Relaxed surfaces of Cd4Te3Se (P-43m)

Miller indices refer to the conventional cell with roughly a = 6.5 Å. A slab's termination, or an adsorbate's site, needn't be the most stable one. Unless it was free, the lattice is the bulk crystal's, which may come from another functional.

A (110) slab (12 Cd, 3 Se and 9 Te atoms), relaxed in r2SCAN+rVV10 with the first 8 atoms held:
24
Lattice="6.4136 0 0 0 9.0702 0 0 0 25.8" pbc="T T F"
Cd 1.545 4.535 11.725
Te 3.207 2.268 11.807
Te 3.207 6.803 11.807
Cd 1.545 0 11.89
Se 0 0 14.075
Cd 4.868 2.185 14.075
Te 0 4.535 14.075
Cd 4.868 6.885 14.075
Te 3.316 2.337 7.026
Te 3.316 6.733 7.026
Cd 2.11 0 7.859
Cd 1.901 4.535 7.932
Cd 4.767 2.351 9.42
Cd 4.767 6.719 9.42
Te 6.355 0 9.581
Se 6.334 4.535 9.614
Te 3.17 2.237 16.323
Te 3.17 6.833 16.323
Cd 1.425 0 16.363
Cd 1.54 4.535 16.456
Cd 5.314 2.324 18.073
Cd 5.314 6.746 18.073
Se 0.118 4.535 18.672
Te 0.173 0 18.873

A (100) slab (8 Cd, 2 Se and 6 Te atoms), relaxed in r2SCAN+rVV10 with the first 6 atoms held:
16
Lattice="6.4136 0 0 0 6.4136 0 0 0 27.2072" pbc="T T F"
Te 3.207 0 11.942
Te 0 3.207 11.942
Cd 4.868 1.545 13.604
Cd 1.545 4.868 13.604
Se 0 0 15.149
Te 3.207 3.207 15.149
Te 3.412 3.002 8.517
Cd 1.552 4.861 8.596
Se 6.232 0.181 8.807
Cd 1.601 1.605 10.256
Cd 4.808 4.813 10.256
Cd 1.531 1.535 16.719
Cd 4.879 4.883 16.719
Te 0.257 3.455 18.425
Te 2.958 6.157 18.425
Cd 4.725 1.689 18.498
